Relaxed structures from a DFT study of F on C's site in B4C (Cm)

They can include metastable forms and reference structures, such as a clean host or a free molecule. Learned potentials proposed many of the starting structures, and made any amorphous part.

A periodic cell (B96C23F, charge +3), relaxed in r2SCAN:
120
Lattice="-4.8622 0 8.8409 -8.7521 -5.594 -0.0004 8.7521 -5.594 0.0004" pbc="T T T"
B -4.379 -8.378 0.002
B -4.38 -2.81 0.001
B 0.848 -9.748 0.505
B 0.864 -7.029 0.513
B 5.24 -6.964 0.524
B 0.86 -4.16 0.515
B 5.243 -4.225 0.523
B 0.85 -1.44 0.504
B -3.53 -6.93 0.554
B -3.53 -4.256 0.553
B -2.015 -9.267 1.345
B -6.38 -6.505 1.333
B 2.378 -6.497 1.328
B -6.381 -4.686 1.333
B 2.378 -4.694 1.326
B -2.015 -1.925 1.344
B -0.604 -10.271 1.416
B -4.967 -7.479 1.437
B -2.025 -7.456 1.376
B 3.793 -7.481 1.417
B -0.581 -6.499 1.435
B -0.583 -4.69 1.433
B -4.967 -3.707 1.44
B -2.026 -3.735 1.379
B 3.793 -3.704 1.419
B -0.604 -0.916 1.418
B 0.909 -9.746 2.251
B 0.946 -7.016 2.253
B 5.308 -6.972 2.268
B -3.501 -6.939 2.341
B -3.502 -4.248 2.339
B 0.944 -4.175 2.254
B 5.308 -4.216 2.266
B 0.909 -1.444 2.25
B -7.036 -5.595 2.67
B -2.587 -8.376 2.798
B 1.83 -5.595 2.772
B -2.588 -2.812 2.799
B -4.377 -8.39 2.881
B -8.78 -5.594 2.889
B 0.053 -5.596 2.886
B -4.379 -2.799 2.881
C 1.052 -8.387 3.078
C 5.454 -5.594 3.081
C 1.052 -2.803 3.076
C -3.457 -5.594 3.231
B -0.3 -8.402 3.531
B 4.109 -5.594 3.538
B -0.3 -2.784 3.532
C -1.621 -8.398 4.077
F -6.25 -5.594 4.095
C 2.774 -5.593 4.069
C -1.621 -2.79 4.079
C -5.103 -8.396 4.347
B -2.263 -5.598 4.343
C -5.103 -2.787 4.348
B 1.894 -8.366 4.395
C -9.468 -5.593 4.386
C -0.622 -5.592 4.389
B 6.306 -5.595 4.405
B 1.893 -2.826 4.394
B -3.924 -5.585 4.704
B -1.568 -9.756 4.936
B -1.494 -7.065 4.938
B 2.807 -6.951 4.925
B 2.812 -4.235 4.924
B -1.494 -4.126 4.937
B -1.567 -1.432 4.937
B -5.988 -7.058 4.963
B -5.981 -4.132 4.961
B -4.417 -9.269 5.725
B -4.469 -7.411 5.671
B -4.467 -3.78 5.671
B -4.419 -1.918 5.723
B -3.009 -10.273 5.833
B -7.416 -7.484 5.848
B -8.823 -6.49 5.759
B -2.923 -6.488 5.847
B -0.026 -6.502 5.769
B -8.823 -4.701 5.756
B -2.92 -4.696 5.847
B -0.024 -4.69 5.768
B -7.413 -3.707 5.847
B -3.009 -0.913 5.836
B 1.379 -7.488 5.853
B 1.381 -3.702 5.856
B -5.842 -9.796 6.672
B -1.499 -9.769 6.687
B -1.452 -7.036 6.706
B -5.899 -6.947 6.702
B -5.898 -4.239 6.704
B -1.451 -4.151 6.706
B -5.845 -1.392 6.674
B -1.499 -1.419 6.687
B -4.974 -8.352 7.195
B -9.376 -5.593 7.21
B -0.596 -5.592 7.226
B -4.977 -2.832 7.198
B -6.791 -8.381 7.328
B -11.174 -5.594 7.316
B -2.387 -5.592 7.348
B -6.791 -2.808 7.33
C -1.36 -8.399 7.513
C -5.765 -5.594 7.517
C 3.031 -5.592 7.483
C -1.361 -2.788 7.516
B -2.694 -8.412 8.02
B -7.106 -5.594 8.035
B 1.694 -5.588 8.006
B -2.695 -2.779 8.022
C -4.046 -8.38 8.485
C -8.448 -5.593 8.511
C 0.352 -5.592 8.505
C -4.047 -2.808 8.485
C -7.518 -8.364 8.825
C -11.893 -5.594 8.808
B -4.877 -5.595 8.837
C -3.142 -5.593 8.808
B 3.873 -5.596 8.829
C -7.518 -2.821 8.827

A periodic cell (B96C23F, charge +1), relaxed in r2SCAN:
120
Lattice="-4.8622 0 8.8409 -8.7521 -5.594 -0.0004 8.7521 -5.594 0.0004" pbc="T T T"
B -4.388 -2.803 0.011
B 4.37 -2.8 0.002
B 0.848 -9.74 0.498
B 0.858 -7.022 0.52
B 5.234 -6.958 0.534
B -3.525 -6.95 0.544
B 0.86 -4.151 0.52
B 5.246 -4.236 0.514
B 0.875 -1.43 0.533
B -3.528 -4.248 0.553
B -2.004 -9.283 1.322
B 2.365 -6.49 1.345
B -6.394 -4.663 1.311
B 2.37 -4.696 1.34
B -0.598 -10.267 1.401
B -4.958 -7.502 1.445
B -2.008 -7.479 1.362
B 3.788 -7.475 1.434
B -6.365 -6.484 1.376
B -0.587 -6.487 1.428
B -0.59 -4.678 1.429
B -4.974 -3.695 1.444
B -2.033 -3.725 1.38
B 3.8 -3.72 1.426
B -2.013 -1.919 1.356
B -0.588 -0.909 1.434
B 0.877 -9.705 2.223
B -3.471 -6.986 2.309
B 0.924 -6.996 2.264
B 5.307 -6.979 2.283
B -3.513 -4.257 2.328
B 0.934 -4.161 2.267
B 5.339 -4.243 2.255
B 0.931 -1.417 2.292
B -7.047 -5.503 2.679
B -2.552 -8.405 2.786
B 1.808 -5.585 2.79
B -2.583 -2.819 2.808
B -4.33 -8.463 2.905
B -8.78 -5.57 2.887
B 0.01 -5.581 2.899
B -4.381 -2.796 2.908
C 1.042 -8.362 3.091
C 5.457 -5.602 3.1
C 1.09 -2.791 3.103
C -3.479 -5.616 3.195
B -0.3 -8.374 3.575
B 4.107 -5.606 3.555
B -0.259 -2.812 3.585
B -4.618 -6.179 3.942
F -6.3 -5.05 3.925
C -1.626 -8.396 4.095
C 2.77 -5.595 4.073
C -1.607 -2.804 4.077
C -5.001 -8.544 4.416
B -6.743 -8.401 4.388
B 1.878 -8.283 4.43
C -9.455 -5.578 4.39
B -2.463 -5.605 4.436
C -0.718 -5.589 4.385
C -5.096 -2.746 4.394
B -2.429 -0.012 4.424
B -5.665 -7.09 4.865
B -1.544 -7.026 4.948
B -1.58 -4.159 4.944
B -1.534 -1.444 4.939
B -1.573 -9.754 4.955
B 2.81 -6.92 4.953
B 2.834 -4.27 4.952
B -5.984 -4.031 4.955
B -8.76 -6.482 5.74
B -4.398 -9.376 5.806
B -4.328 -7.592 5.809
B -7.292 -7.436 5.78
B -0.05 -6.464 5.77
B -8.806 -4.68 5.759
B -0.057 -4.671 5.756
B -4.439 -3.707 5.753
B 1.389 -3.678 5.832
B -4.427 -1.894 5.764
B -2.988 -10.325 5.875
B 1.362 -7.432 5.872
B -2.961 -6.526 5.88
B -3.012 -4.697 5.864
B -7.414 -3.649 5.865
B -2.978 -0.931 5.857
B -5.798 -6.978 6.649
B -1.482 -9.772 6.701
B -1.46 -7.016 6.702
B 2.884 -6.961 6.701
B -5.887 -4.222 6.683
B -1.498 -4.168 6.699
B 2.893 -4.236 6.702
B -1.45 -1.432 6.687
B -4.969 -8.416 7.222
B -9.337 -5.597 7.208
B -0.612 -5.581 7.215
B -4.999 -2.797 7.212
B -6.768 -8.37 7.299
B -11.134 -5.61 7.328
B -2.406 -5.593 7.337
B -6.8 -2.794 7.34
C -1.353 -8.394 7.52
C -5.732 -5.607 7.481
C 3.012 -5.605 7.534
C -1.353 -2.795 7.52
B -2.695 -8.382 7.998
B -7.071 -5.609 7.996
B 1.671 -5.607 8.013
B -2.7 -2.793 7.986
C -4.036 -8.383 8.504
C -8.408 -5.595 8.517
C 0.33 -5.597 8.503
C -4.039 -2.789 8.5
C -7.51 -8.368 8.809
C -11.874 -5.59 8.818
B -4.876 -5.585 8.827
C -3.141 -5.59 8.816
B 3.886 -5.595 8.839
C -7.523 -2.809 8.836

A periodic cell (B96C23F, charge -1), relaxed in r2SCAN:
120
Lattice="-4.8622 0 8.8409 -8.7521 -5.594 -0.0004 8.7521 -5.594 0.0004" pbc="T T T"
B -4.394 -8.38 0.014
B -4.394 -2.81 0.013
B 0.85 -9.753 0.498
B 0.877 -7.032 0.53
B 5.229 -6.963 0.521
B 0.873 -4.155 0.531
B 5.233 -4.224 0.521
B 0.851 -1.436 0.497
B -3.531 -6.935 0.554
B -3.527 -4.253 0.553
B -0.641 -10.264 1.35
B -2.023 -9.257 1.309
B -2.023 -1.933 1.305
B -2.028 -7.452 1.369
B 3.799 -7.48 1.442
B -6.405 -6.504 1.381
B -0.575 -6.499 1.432
B 2.378 -6.494 1.358
B -6.404 -4.685 1.385
B -0.576 -4.688 1.431
B 2.377 -4.695 1.356
B -2.027 -3.738 1.371
B 3.8 -3.706 1.443
B -0.641 -0.925 1.351
B -4.972 -7.489 1.461
B -4.971 -3.698 1.465
B 0.837 -9.74 2.208
B 0.836 -1.449 2.203
B 0.94 -7.021 2.279
B 5.33 -6.972 2.264
B -3.503 -6.93 2.342
B -3.501 -4.258 2.341
B 0.938 -4.166 2.281
B 5.33 -4.216 2.264
B -7.184 -5.595 2.686
B -2.557 -8.374 2.785
B -8.911 -5.594 2.782
B 1.813 -5.592 2.804
B -2.556 -2.813 2.784
B -4.327 -8.414 2.916
B 0.014 -5.594 2.901
B -4.326 -2.775 2.916
C 1.081 -8.408 3.1
C 5.454 -5.594 3.093
C 1.082 -2.779 3.101
C -3.592 -5.594 3.228
B -0.255 -8.391 3.6
B 4.106 -5.594 3.554
B -0.254 -2.795 3.601
F -7.058 -5.61 4.043
C -1.606 -8.385 4.08
C 2.777 -5.592 4.083
C -1.605 -2.802 4.079
B -4.935 -5.591 4.171
C -4.994 -8.457 4.417
B -6.723 -8.342 4.396
C -9.505 -5.593 4.351
B -2.537 -5.595 4.436
C -0.728 -5.592 4.375
B 6.308 -5.595 4.43
B -6.724 -2.847 4.393
C -4.994 -2.728 4.416
B -1.555 -9.749 4.943
B -5.632 -6.988 4.89
B -1.56 -7.013 4.938
B 2.847 -6.958 4.938
B -5.631 -4.195 4.884
B -1.562 -4.175 4.939
B 2.851 -4.229 4.938
B -1.552 -1.44 4.942
B -8.772 -6.497 5.741
B -0.024 -6.5 5.742
B -8.772 -4.695 5.737
B -0.024 -4.69 5.741
B -4.393 -9.342 5.807
B -4.325 -7.567 5.83
B 1.406 -7.515 5.823
B -7.295 -7.448 5.812
B -7.295 -3.741 5.81
B 1.407 -3.671 5.826
B -4.327 -3.619 5.825
B -4.394 -1.848 5.805
B -2.977 -10.295 5.879
B -2.96 -6.517 5.903
B -2.961 -4.668 5.901
B -2.978 -0.892 5.88
B -5.8 -6.975 6.667
B -1.44 -7.013 6.693
B 2.894 -6.967 6.686
B -10.204 -4.171 6.686
B -5.8 -4.212 6.665
B -1.443 -4.174 6.695
B 2.898 -4.221 6.686
B -1.452 -1.423 6.686
B -4.973 -8.412 7.23
B -9.327 -5.594 7.197
B -0.569 -5.593 7.2
B -4.974 -2.777 7.226
B -6.772 -8.373 7.309
B -11.123 -5.594 7.334
B -2.366 -5.594 7.343
B -6.771 -2.818 7.308
C -1.345 -8.392 7.514
C -5.698 -5.594 7.498
C 3.005 -5.595 7.492
C -1.346 -2.795 7.514
B -2.692 -8.389 7.977
B -7.049 -5.594 7.98
B 1.682 -5.596 8.005
B -2.693 -2.8 7.979
C -4.022 -8.391 8.509
C -8.392 -5.593 8.501
C 0.347 -5.593 8.509
C -4.024 -2.796 8.506
C -7.527 -8.363 8.812
C -11.879 -5.594 8.823
B -4.853 -5.594 8.837
C -3.117 -5.592 8.828
B 3.874 -5.597 8.798
C -7.527 -2.824 8.811

A periodic cell (B96C23F, atomic moments summing to 0.7 μB), relaxed in r2SCAN:
120
Lattice="-4.8622 0 8.8409 -8.7521 -5.594 -0.0004 8.7521 -5.594 0.0004" pbc="T T T"
B -4.393 -8.378 0.011
B 0.01 -5.594 0.005
B -4.393 -2.811 0.011
B 0.844 -9.752 0.491
B 0.876 -7.032 0.531
B 5.229 -6.964 0.521
B -3.528 -4.255 0.55
B 0.872 -4.155 0.533
B 5.232 -4.223 0.521
B 0.847 -1.437 0.492
B -3.532 -6.933 0.551
B -2.025 -9.257 1.313
B -2.025 -1.933 1.31
B -0.641 -10.264 1.354
B -2.026 -7.452 1.37
B 3.796 -7.481 1.437
B -6.405 -6.502 1.361
B -0.575 -6.499 1.438
B 2.377 -6.494 1.357
B -6.406 -4.685 1.359
B -0.575 -4.688 1.437
B 2.377 -4.695 1.355
B -2.025 -3.737 1.371
B 3.796 -3.705 1.439
B -0.64 -0.924 1.358
B -4.974 -7.485 1.454
B -4.973 -3.702 1.456
B 0.841 -9.739 2.203
B 0.843 -1.445 2.205
B 0.941 -7.021 2.281
B 5.323 -6.973 2.265
B -3.502 -6.937 2.333
B -3.498 -4.252 2.331
B 0.94 -4.165 2.283
B 5.324 -4.215 2.264
B -7.166 -5.589 2.659
B -2.562 -8.374 2.788
B -8.891 -5.594 2.792
B 1.815 -5.592 2.803
B -2.561 -2.813 2.787
B -4.337 -8.407 2.909
B 0.019 -5.594 2.906
B -4.338 -2.784 2.906
C 1.076 -8.412 3.097
C 5.454 -5.594 3.089
C 1.079 -2.774 3.099
C -3.55 -5.593 3.229
B -0.264 -8.391 3.589
B 4.108 -5.593 3.552
B -0.261 -2.796 3.591
F -6.928 -5.572 4.012
C -1.609 -8.385 4.08
C 2.778 -5.592 4.083
C -1.608 -2.803 4.078
B -4.769 -5.614 4.198
C -5.01 -8.436 4.407
B -6.742 -8.341 4.395
C -9.489 -5.593 4.354
B -2.492 -5.596 4.436
C -0.715 -5.591 4.382
B 6.314 -5.596 4.42
B -6.75 -2.839 4.395
C -5.018 -2.753 4.401
B -1.554 -9.75 4.938
B -5.68 -6.983 4.944
B -1.553 -7.021 4.941
B 2.838 -6.961 4.935
B -5.696 -4.197 4.943
B -1.556 -4.167 4.942
B 2.843 -4.224 4.936
B -1.549 -1.44 4.938
B -8.774 -6.493 5.741
B -0.027 -6.5 5.747
B -8.778 -4.697 5.738
B -0.026 -4.688 5.746
B -4.395 -9.33 5.792
B -4.332 -7.547 5.825
B 1.399 -7.514 5.827
B -7.308 -7.444 5.82
B -7.316 -3.738 5.824
B -4.338 -3.652 5.816
B 1.402 -3.669 5.828
B -4.397 -1.866 5.784
B -2.98 -10.292 5.865
B -2.954 -6.51 5.9
B -2.955 -4.681 5.898
B -2.979 -0.901 5.865
B -1.46 -9.767 6.684
B -5.811 -6.972 6.693
B -1.442 -7.017 6.699
B 2.894 -6.976 6.682
B -5.819 -4.219 6.692
B -1.445 -4.171 6.701
B 2.896 -4.215 6.683
B -1.457 -1.423 6.683
B -4.972 -8.408 7.23
B -9.336 -5.594 7.196
B -0.571 -5.593 7.207
B -4.974 -2.785 7.225
B -6.775 -8.372 7.315
B -11.132 -5.596 7.325
B -2.368 -5.595 7.348
B -6.776 -2.818 7.316
C -1.346 -8.396 7.513
C -5.707 -5.595 7.515
C 3.01 -5.597 7.479
C -1.347 -2.793 7.514
B -2.69 -8.391 7.986
B -7.058 -5.596 7.998
B 1.685 -5.594 8
B -2.691 -2.797 7.988
C -4.025 -8.387 8.505
C -8.404 -5.593 8.5
C 0.352 -5.593 8.511
C -4.027 -2.801 8.502
C -7.527 -8.361 8.815
C -11.885 -5.595 8.811
C -3.118 -5.593 8.829
B 3.868 -5.597 8.796
C -7.527 -2.825 8.815

A periodic cell (B96C23F, charge +2, atomic moments summing to 0.7 μB), relaxed in r2SCAN:
120
Lattice="-4.8622 0 8.8409 -8.7521 -5.594 -0.0004 8.7521 -5.594 0.0004" pbc="T T T"
B -4.382 -8.375 0.007
B 0.86 -9.754 0.519
B 0.861 -7.037 0.518
B 5.236 -6.955 0.515
B -3.524 -4.242 0.543
B 0.856 -4.166 0.519
B 5.236 -4.221 0.529
B 0.843 -1.441 0.493
B -3.536 -6.924 0.56
B -6.396 -6.517 1.308
B 2.375 -6.497 1.331
B 2.371 -4.698 1.332
B -2.014 -1.911 1.324
B -0.598 -10.273 1.423
B -2.017 -9.263 1.351
B -4.977 -7.478 1.439
B -2.035 -7.452 1.382
B 3.795 -7.472 1.419
B -0.586 -6.506 1.439
B -6.373 -4.703 1.355
B -0.587 -4.695 1.431
B -4.962 -3.699 1.446
B -2.02 -3.721 1.366
B 3.788 -3.702 1.427
B -0.608 -0.917 1.402
B 0.883 -1.469 2.22
B 0.926 -9.772 2.274
B 0.946 -7.028 2.262
B 5.32 -6.954 2.257
B -3.487 -4.219 2.318
B 0.933 -4.187 2.257
B 5.304 -4.206 2.273
B -3.524 -6.912 2.358
B -7.035 -5.668 2.677
B -2.591 -8.365 2.803
B 1.822 -5.601 2.778
B -2.571 -2.791 2.784
B -4.385 -8.384 2.898
B -8.779 -5.613 2.879
B 0.039 -5.603 2.892
B -4.351 -2.764 2.885
C 1.08 -8.406 3.093
C 5.456 -5.584 3.088
C 1.045 -2.817 3.075
C -3.461 -5.537 3.225
B 4.11 -5.587 3.545
B -0.302 -2.79 3.539
B -0.274 -8.393 3.555
F -6.285 -5.979 3.944
C -1.612 -8.385 4.071
C 2.773 -5.597 4.069
C -1.623 -2.786 4.082
B -2.433 -11.178 4.409
C -5.11 -8.415 4.369
C -9.458 -5.602 4.382
B -2.346 -5.585 4.364
C -0.654 -5.588 4.388
B 1.878 -2.875 4.409
B -6.782 -2.813 4.387
C -5.044 -2.714 4.377
B -4.129 -5.219 4.614
B -1.544 -9.747 4.934
B -6.011 -7.099 4.921
B -1.557 -7.043 4.931
B 2.82 -6.941 4.935
B 2.81 -4.254 4.937
B -1.493 -4.14 4.931
B -1.569 -1.43 4.942
B -5.761 -4.126 4.968
B -4.425 -9.278 5.742
B -4.477 -7.449 5.7
B -8.782 -4.712 5.746
B -4.369 -3.645 5.747
B -2.991 -10.256 5.838
B 1.386 -7.515 5.836
B -8.818 -6.504 5.758
B -3.01 -6.468 5.824
B -0.052 -6.521 5.755
B -2.921 -4.675 5.845
B -0.031 -4.711 5.767
B -7.329 -3.749 5.816
B -4.401 -1.841 5.763
B -7.423 -7.517 5.85
B 1.371 -3.73 5.866
B -2.994 -0.875 5.852
B -1.47 -9.759 6.682
B -5.903 -6.953 6.675
B -1.49 -7.024 6.697
B 2.9 -6.969 6.687
B -5.844 -4.21 6.711
B -1.448 -4.154 6.701
B 2.896 -4.213 6.684
B -1.493 -1.412 6.691
B -4.99 -8.366 7.195
B -9.356 -5.59 7.207
B -0.613 -5.598 7.217
B -4.962 -2.791 7.223
B -6.798 -8.38 7.33
B -11.156 -5.581 7.318
B -2.406 -5.595 7.336
B -6.776 -2.809 7.321
C -1.364 -8.39 7.509
C -5.744 -5.588 7.501
C 3.012 -5.587 7.502
C -1.358 -2.788 7.514
B -2.702 -8.409 8.006
B -7.087 -5.587 8.013
B 1.675 -5.578 8.009
B -2.688 -2.782 8.029
C -4.048 -8.388 8.49
C -8.427 -5.588 8.511
C 0.333 -5.585 8.501
C -4.037 -2.805 8.5
C -7.523 -8.364 8.831
B -0.498 -8.394 8.84
C -11.89 -5.593 8.807
B -4.878 -5.605 8.836
C -3.146 -5.594 8.808
B 3.873 -5.593 8.828
C -7.519 -2.813 8.813

A periodic cell (B96C23F, charge +3), relaxed in r2SCAN:
120
Lattice="-4.8622 0 8.8409 -8.7521 -5.594 -0.0004 8.7521 -5.594 0.0004" pbc="T T T"
B -4.392 -8.357 0.015
B -4.393 -2.832 0.016
B 0.827 -9.718 0.517
B 0.885 -7.023 0.532
B 5.222 -6.974 0.545
B -3.465 -6.933 0.511
B -3.463 -4.253 0.512
B 0.881 -4.165 0.53
B 5.228 -4.211 0.543
B 0.826 -1.469 0.516
B -2.004 -9.282 1.343
B -1.96 -7.488 1.345
B -1.958 -3.695 1.345
B -2.007 -1.902 1.341
B -0.599 -10.271 1.428
B -6.465 -6.492 1.351
B -0.553 -6.495 1.442
B 2.385 -6.499 1.37
B -6.46 -4.699 1.353
B -0.554 -4.691 1.438
B 2.384 -4.688 1.367
B -0.6 -0.913 1.429
B 3.792 -7.511 1.476
B -4.909 -7.399 1.527
B -4.907 -3.784 1.524
B 3.794 -3.676 1.48
B 0.879 -9.736 2.285
B -3.39 -7.047 2.259
B 0.95 -7.012 2.284
B 5.323 -6.97 2.293
B 0.947 -4.172 2.282
B 5.328 -4.215 2.292
B -3.386 -4.132 2.255
B 0.877 -1.449 2.284
B -5.427 -5.609 2.477
B -2.517 -8.404 2.818
B 1.828 -5.591 2.81
B -2.516 -2.777 2.819
B -8.819 -5.595 2.913
B -7.088 -5.591 2.86
B 0.036 -5.593 2.913
B -4.33 -8.401 2.965
B -4.331 -2.788 2.964
C 1.084 -8.387 3.104
F -3.035 -5.594 3.085
C 5.439 -5.593 3.109
C 1.083 -2.8 3.102
B -0.243 -8.377 3.617
B 4.1 -5.592 3.613
B -0.242 -2.809 3.619
C -5.867 -5.594 3.956
C -1.591 -8.394 4.102
C 2.762 -5.592 4.102
C -1.591 -2.789 4.104
B -6.784 -8.378 4.415
C -5.056 -8.386 4.411
C -9.483 -5.59 4.407
C -0.669 -5.592 4.412
B 6.302 -5.591 4.44
B -6.784 -2.808 4.415
C -5.056 -2.796 4.41
B -2.34 -5.593 4.537
B -5.875 -6.929 4.877
B -5.871 -4.258 4.873
B -1.565 -9.753 4.965
B -1.536 -7.057 4.974
B 2.82 -6.955 4.956
B 2.821 -4.23 4.954
B -1.536 -4.127 4.975
B -1.563 -1.429 4.962
B -4.422 -9.291 5.782
B -4.416 -7.487 5.756
B -7.357 -7.448 5.823
B -8.797 -6.491 5.761
B -0.029 -6.502 5.783
B -8.797 -4.696 5.761
B -0.029 -4.687 5.781
B -7.356 -3.736 5.824
B -4.416 -3.702 5.758
B -4.421 -1.898 5.78
B -3.006 -10.275 5.873
B 1.385 -7.502 5.851
B -3.004 -6.51 5.856
B -3.005 -4.674 5.855
B 1.384 -3.681 5.853
B -3.005 -0.907 5.874
B -1.48 -9.767 6.706
B -1.474 -7.02 6.715
B 2.887 -6.975 6.7
B -5.847 -6.946 6.667
B -5.847 -4.241 6.664
B -1.474 -4.165 6.716
B 2.888 -4.209 6.698
B -1.479 -1.419 6.702
B -4.99 -8.376 7.209
B -9.353 -5.593 7.213
B -0.604 -5.592 7.225
B -4.991 -2.81 7.208
B -6.78 -8.367 7.312
B -11.147 -5.594 7.331
B -2.404 -5.593 7.334
B -6.779 -2.821 7.313
C -1.357 -8.402 7.539
C -5.701 -5.593 7.511
C 3.003 -5.593 7.524
C -1.356 -2.783 7.539
B -2.713 -8.378 7.974
B -7.049 -5.592 7.951
B 1.656 -5.598 8
B -2.713 -2.805 7.972
C -4.044 -8.376 8.507
C -8.386 -5.592 8.499
C 0.319 -5.593 8.54
C -4.043 -2.809 8.504
C -7.51 -8.365 8.818
C -11.895 -5.592 8.816
B -4.852 -5.595 8.84
C -3.118 -5.592 8.826
B 3.88 -5.594 8.83
C -7.508 -2.817 8.819

A periodic cell (B96C23F, charge +1), relaxed in r2SCAN:
120
Lattice="-4.8622 0 8.8409 -8.7521 -5.594 -0.0004 8.7521 -5.594 0.0004" pbc="T T T"
B -4.368 -8.377 0.009
B -0.024 -5.592 0.004
C -2.675 -2.821 0.001
B -0.013 -0.012 0
B 0.829 -9.748 0.52
B 0.869 -7.021 0.52
B -3.475 -6.943 0.53
B 5.231 -6.941 0.527
B -3.586 -4.221 0.545
B 5.245 -4.232 0.53
B 0.835 -4.147 0.533
B 0.872 -1.441 0.524
B -1.996 -9.337 1.337
B -1.959 -7.549 1.317
B -6.374 -6.479 1.339
B 2.366 -6.445 1.322
B -6.424 -4.669 1.319
B 2.357 -4.658 1.348
B -0.584 -10.307 1.434
B 3.768 -7.406 1.397
B -0.564 -6.517 1.44
B -2.083 -3.751 1.405
B 3.805 -3.685 1.45
B -5.061 -3.597 1.385
B -2.025 -1.939 1.367
B -0.577 -0.935 1.448
B -4.927 -7.44 1.466
B -0.613 -4.702 1.454
B 0.918 -9.764 2.274
B -3.364 -7.097 2.266
B 0.957 -7.011 2.266
B 5.293 -6.953 2.274
B -3.71 -4.154 2.292
B 0.918 -4.162 2.283
B 5.32 -4.241 2.275
B 0.956 -1.423 2.278
B -2.516 -8.47 2.792
B -6.923 -5.577 2.786
B 1.818 -5.58 2.79
B -2.639 -2.824 2.819
B -4.333 -8.403 2.929
B -8.729 -5.599 2.915
B 0.037 -5.606 2.915
B -4.44 -2.7 2.898
C 1.086 -8.382 3.09
F -2.72 -6.009 3.149
C 5.442 -5.599 3.108
B -4.77 -5.115 3.111
C 1.067 -2.789 3.109
B -0.249 -8.408 3.573
B 4.101 -5.597 3.595
B -0.287 -2.793 3.562
C -5.851 -5.561 4.009
C -1.584 -8.417 4.092
C 2.758 -5.586 4.086
C -1.633 -2.809 4.071
B -6.791 -8.373 4.411
C -5.055 -8.385 4.396
B 1.93 -8.382 4.431
C -9.45 -5.607 4.401
C -0.637 -5.613 4.434
C -5.108 -2.75 4.403
B -2.43 -0.012 4.422
B -2.303 -5.674 4.519
B -5.872 -6.919 4.894
B -5.912 -4.219 4.925
B -1.539 -4.154 4.944
B 2.826 -4.223 4.943
B -1.561 -1.45 4.949
B -1.55 -9.774 4.953
B -1.498 -7.097 5.005
B 2.795 -6.939 4.964
B -4.417 -9.296 5.769
B -7.352 -7.457 5.826
B -4.41 -7.497 5.753
B -8.797 -6.505 5.766
B -0.024 -6.505 5.805
B -8.798 -4.708 5.771
B -3.013 -4.692 5.813
B -0.031 -4.691 5.773
B -7.376 -3.718 5.848
B -4.426 -3.685 5.754
B 1.389 -3.687 5.849
B -4.434 -1.887 5.773
B -2.998 -10.285 5.852
B 1.375 -7.492 5.879
B -2.988 -6.529 5.857
B -3.004 -0.91 5.857
B -1.485 -9.773 6.697
B -5.848 -6.952 6.67
B -1.476 -7.021 6.718
B 2.881 -6.97 6.71
B -5.856 -4.225 6.685
B -1.486 -4.171 6.694
B 2.897 -4.214 6.691
B -1.487 -1.43 6.697
B -4.982 -8.381 7.203
B -9.365 -5.604 7.217
B -0.611 -5.59 7.221
B -4.989 -2.797 7.212
B -6.772 -8.378 7.306
B -11.163 -5.597 7.323
B -2.419 -5.59 7.317
B -6.79 -2.817 7.338
C -1.373 -8.394 7.513
C -5.745 -5.593 7.515
C 3.012 -5.591 7.522
C -1.361 -2.798 7.532
B -2.714 -8.401 7.997
B -7.09 -5.567 7.994
B 1.668 -5.581 7.99
B -2.707 -2.799 8.007
C -4.051 -8.386 8.506
C -8.428 -5.577 8.524
C 0.332 -5.58 8.506
C -4.048 -2.797 8.505
C -7.495 -8.388 8.806
B -0.519 -8.357 8.825
C -11.894 -5.595 8.809
C -3.156 -5.572 8.808
